Relaxed point defects in Ag2SnSe3 (Cc)

Each is one defect in a periodic cell, named by the atoms that it adds and removes. Nearby atoms may have rearranged, and its site needn't be the most stable one. Unless it was free, the lattice is the bulk crystal's, which may come from another functional.

Sn in place of one Ag atom (Ag47Se72Sn25, charge +1), loosely relaxed in r2SCAN+rVV10:
144
Lattice="11.0062 -6.3628 0.1122 11.0062 6.3628 0.1122 -2.5255 0 27.3793" pbc="T T T"
Sn 3.415 -1.131 0.216
Sn 10.765 -1.176 0.322
Sn 18.107 -1.181 0.398
Se 2.141 1.005 0.546
Ag 14.665 -3.22 0.711
Se 9.51 0.975 0.661
Se 16.874 0.992 0.7
Ag 7.347 -3.215 0.754
Ag 11.038 3.088 0.942
Se 5.9 -1.001 1.067
Se 9.58 5.337 1.125
Se 13.243 -1.012 1.157
Se 9.881 -3.326 1.295
Se 6.157 3.082 1.298
Se 13.593 3.086 1.357
Ag 2.558 1.531 3.014
Ag 9.853 1.477 3.155
Ag 17.209 1.513 3.184
Sn 5.862 -0.771 3.703
Sn 9.536 5.604 3.75
Sn 13.202 -0.778 3.787
Ag 9.41 -2.945 3.963
Se 1.008 -0.525 4.049
Ag 5.749 3.446 3.971
Ag 13.069 3.46 4.005
Se 8.34 -0.577 4.135
Se 15.679 -0.547 4.207
Se 8.44 3.338 4.527
Se 12.103 -3.041 4.559
Se 4.589 1.197 4.596
Se 15.772 3.33 4.596
Se 11.945 1.205 4.674
Se 19.254 1.194 4.759
Ag 8.636 -1.246 6.557
Ag 15.994 -1.247 6.621
Ag 12.341 5.104 6.559
Sn 4.967 -3.012 7.126
Sn 12.296 -3.021 7.204
Ag 4.97 0.981 7.248
Sn 8.629 3.363 7.168
Ag 8.674 -5.369 7.297
Ag 12.346 0.992 7.323
Se 7.384 -3.121 7.825
Se 11.055 3.25 7.838
Se 14.719 -3.116 7.89
Se 3.527 -1.089 7.871
Se 10.875 -1.073 7.918
Se 7.526 1.094 7.905
Se 11.215 -5.295 7.969
Se 18.209 -1.068 8.022
Se 14.884 1.081 7.996
Ag 7.553 -2.919 10.412
Ag 11.289 3.497 10.405
Ag 14.912 -2.896 10.472
Ag 3.313 -1.024 10.508
Ag 10.657 -1.032 10.54
Sn 7.258 1.249 10.521
Sn 10.919 -5.127 10.583
Sn 14.592 1.249 10.61
Ag 18.038 -1.042 10.654
Se 5.999 -0.888 10.933
Se 13.335 -0.889 11.041
Se 9.688 5.456 11.055
Se 2.431 1.327 11.307
Se 9.789 1.339 11.314
Se 17.108 1.305 11.442
Se 6.105 3.179 11.646
Se 9.774 -3.173 11.668
Se 13.452 3.184 11.736
Ag 5.606 -1.065 13.441
Ag 13.03 -1.099 13.56
Ag 9.204 5.352 13.575
Sn 2.194 1.168 13.918
Sn 9.561 1.167 13.917
Sn 16.866 1.195 14.055
Se 0.853 -0.929 14.304
Se 8.248 -0.946 14.28
Ag 9.902 -2.934 14.389
Ag 6.132 3.299 14.371
Se 15.616 -0.943 14.481
Ag 13.414 3.359 14.488
Se 8.388 -5.167 14.767
Se 4.69 1.062 14.78
Se 12.053 1.076 14.808
Se 4.928 -3.055 14.96
Se 8.64 3.246 15.005
Se 12.355 -3.073 15.095
Ag 1.048 -1.333 16.805
Ag 8.536 -1.151 16.79
Ag 16.093 -1.397 16.95
Sn 8.333 -5.486 17.375
Sn 4.565 0.799 17.391
Sn 12.065 0.798 17.419
Ag 8.435 2.412 17.526
Ag 4.532 -3.456 17.603
Ag 12.046 -3.336 17.782
Se 7.409 4.994 18.014
Se 14.48 0.556 18.131
Se -0.233 0.797 18.08
Se 7.209 -3.233 18.152
Se 3.285 -1.216 18.167
Se 10.707 -1.151 18.21
Se 6.941 0.454 18.203
Se 14.662 -3.223 18.309
Se 10.917 3 18.301
Ag 17.761 -0.536 20.406
Ag 14.564 1.739 20.383
Ag 7.403 1.304 20.595
Ag 11.391 -1.203 20.748
Ag 3.811 -1.11 20.737
Sn 7.338 -3.266 20.773
Sn -0.092 0.66 20.838
Sn 3.962 3.139 20.838
Sn 10.976 2.843 20.962
Se 9.793 -3.255 21.497
Se 2.558 1.14 21.451
Se 6.359 3.462 21.534
Se 6.288 -1.041 21.65
Se 9.762 0.74 21.6
Se 13.768 -1.034 21.727
Se 9.233 4.656 21.741
Se 16.823 1.322 21.784
Se 13.267 3.366 21.871
Ag 2.128 0.907 24.049
Ag 6.468 2.71 24.012
Ag 9.974 -3.424 24.145
Ag 9.211 1.069 24.122
Sn 5.983 -1.332 24.265
Sn 13.387 -1.343 24.319
Sn 9.632 4.975 24.343
Ag 13.559 2.673 24.447
Ag 16.815 0.896 24.47
Se 8.474 -5.526 24.583
Se 11.962 0.692 24.718
Se 4.783 0.844 24.653
Se 1.166 -1.363 24.965
Se 8.489 -1.327 25.069
Se 15.879 -1.439 25.17
Se 12.24 -3.325 25.346
Se 4.855 -3.276 25.375
Se 8.521 3.082 25.545
Ag 8.033 -5.296 27.1
Ag 4.392 1.124 27.164
Ag 11.767 1.099 27.228
